Relaxed structures: Im-3m Cr(110) on Fm-3m ZrO2(110)

3 cells of Cr(110) on 2 of ZrO2(110), with [1-11] along [001]; the film is strained by −0.6% and −0.6% in the plane and +0.7% along its normal. The learned potential PET-MAD placed the film on the substrate, for up to three pairs of terminations. DFT then relaxed up to 6 Å on each side of the interface, with the rest of the substrate held and the rest of the film rigid, and the same atoms of each slab alone.

The interface (Cr36O44Zr22), relaxed in r2SCAN+rVV10:
102
Lattice="0 5.0807 0 -7.1852 0 0 0 0 44.8" pbc="T T F"
O -5.389 1.227 6.936
O -1.796 1.227 6.936
O -5.389 3.863 6.936
O -1.797 3.863 6.936
Zr -7.184 5.079 7.2
Zr -3.592 5.079 7.2
Zr -5.387 2.539 8.59
Zr -1.795 2.539 8.59
O -7.184 1.272 8.773
O -3.592 1.272 8.773
O -7.184 3.796 8.772
O -3.591 3.796 8.772
Zr -3.593 0 10.64
Zr 0 0 10.64
O -5.388 1.271 10.566
O -1.796 1.271 10.566
O -5.389 3.819 10.567
O -1.796 3.819 10.567
O -3.593 1.27 12.355
O 0 1.27 12.355
Zr -5.389 2.54 12.355
Zr -1.796 2.54 12.355
O -3.593 3.811 12.355
O 0 3.811 12.355
Zr -3.593 0 14.152
Zr 0 0 14.152
O -5.389 1.27 14.152
O -1.796 1.27 14.152
O -5.389 3.811 14.152
O -1.796 3.811 14.152
O -3.593 1.27 15.948
O 0 1.27 15.948
Zr -5.389 2.54 15.948
Zr -1.796 2.54 15.948
O -3.593 3.811 15.948
O 0 3.811 15.948
Zr -3.593 0 17.744
Zr 0 0 17.744
O -5.389 1.27 17.744
O -1.796 1.27 17.744
O -5.389 3.811 17.744
O -1.796 3.811 17.744
O -3.593 1.27 19.54
O 0 1.27 19.54
Zr -5.389 2.54 19.54
Zr -1.796 2.54 19.54
O -3.593 3.811 19.54
O 0 3.811 19.54
O -1.806 1.027 21.09
Zr -0.031 0.01 21.331
O -5.407 3.731 21.259
Zr -3.553 5.073 21.334
O -5.37 1.173 21.413
O -1.77 3.664 21.512
O -0.208 1.434 23.015
Zr -5.376 2.519 23.02
O -3.375 1.458 23.075
O -3.822 3.981 23.294
Zr -1.781 2.77 23.416
O -6.924 3.953 23.369
O -5.418 1.345 24.668
Zr -3.513 0.318 24.912
Zr -0.038 0.286 24.922
O -1.822 4.053 24.994
O -1.712 1.503 25.177
O -4.863 4.361 26.152
Cr -1.749 1.27 27.242
Cr -1.614 3.873 27.178
Cr -4.132 2.929 27.426
Cr -6.477 2.028 27.453
Cr -6.405 4.58 27.46
Cr -4.066 0.442 27.577
Cr -0.488 0.405 29.472
Cr -5.261 1.26 29.538
Cr -2.851 2.126 29.474
Cr -0.489 2.954 29.454
Cr -2.844 4.661 29.477
Cr -5.26 3.793 29.552
Cr -4.055 0.423 31.593
Cr -1.664 1.269 31.577
Cr -6.466 2.109 31.59
Cr -4.054 2.963 31.591
Cr -1.664 3.807 31.576
Cr -6.465 4.652 31.59
Cr -0.469 0.423 33.677
Cr -5.259 1.27 33.677
Cr -2.864 2.117 33.677
Cr -0.469 2.963 33.677
Cr -5.259 3.81 33.677
Cr -2.864 4.657 33.677
Cr -4.061 0.423 35.777
Cr -1.666 1.27 35.777
Cr -6.456 2.117 35.777
Cr -4.061 2.963 35.777
Cr -1.666 3.81 35.777
Cr -6.456 4.657 35.777
Cr -0.469 0.423 37.877
Cr -5.259 1.27 37.877
Cr -2.864 2.117 37.877
Cr -0.469 2.963 37.877
Cr -5.259 3.81 37.877
Cr -2.864 4.657 37.877

The strained slab of Im-3m Cr(110) alone (Cr36), relaxed in r2SCAN+rVV10:
36
Lattice="0 5.0807 0 -7.1852 0 0 0 0 24" pbc="T T F"
Cr -4.079 0.477 6.75
Cr -1.684 1.323 6.75
Cr -6.474 2.17 6.75
Cr -4.079 3.017 6.75
Cr -1.684 3.864 6.75
Cr -6.474 4.711 6.75
Cr -0.486 0.477 8.85
Cr -5.277 1.323 8.85
Cr -2.881 2.17 8.85
Cr -0.486 3.017 8.85
Cr -5.277 3.864 8.85
Cr -2.881 4.711 8.85
Cr -4.079 0.477 10.95
Cr -1.684 1.323 10.95
Cr -6.474 2.17 10.95
Cr -4.079 3.017 10.95
Cr -1.684 3.864 10.95
Cr -6.474 4.711 10.95
Cr -0.486 0.477 13.05
Cr -5.277 1.323 13.05
Cr -2.881 2.17 13.05
Cr -0.486 3.017 13.05
Cr -5.277 3.864 13.05
Cr -2.881 4.711 13.05
Cr -4.079 0.477 15.15
Cr -1.684 1.323 15.15
Cr -6.474 2.17 15.15
Cr -4.079 3.017 15.15
Cr -1.684 3.864 15.15
Cr -6.474 4.711 15.15
Cr -0.486 0.477 17.25
Cr -5.277 1.323 17.25
Cr -2.881 2.17 17.25
Cr -0.486 3.017 17.25
Cr -5.277 3.864 17.25
Cr -2.881 4.711 17.25
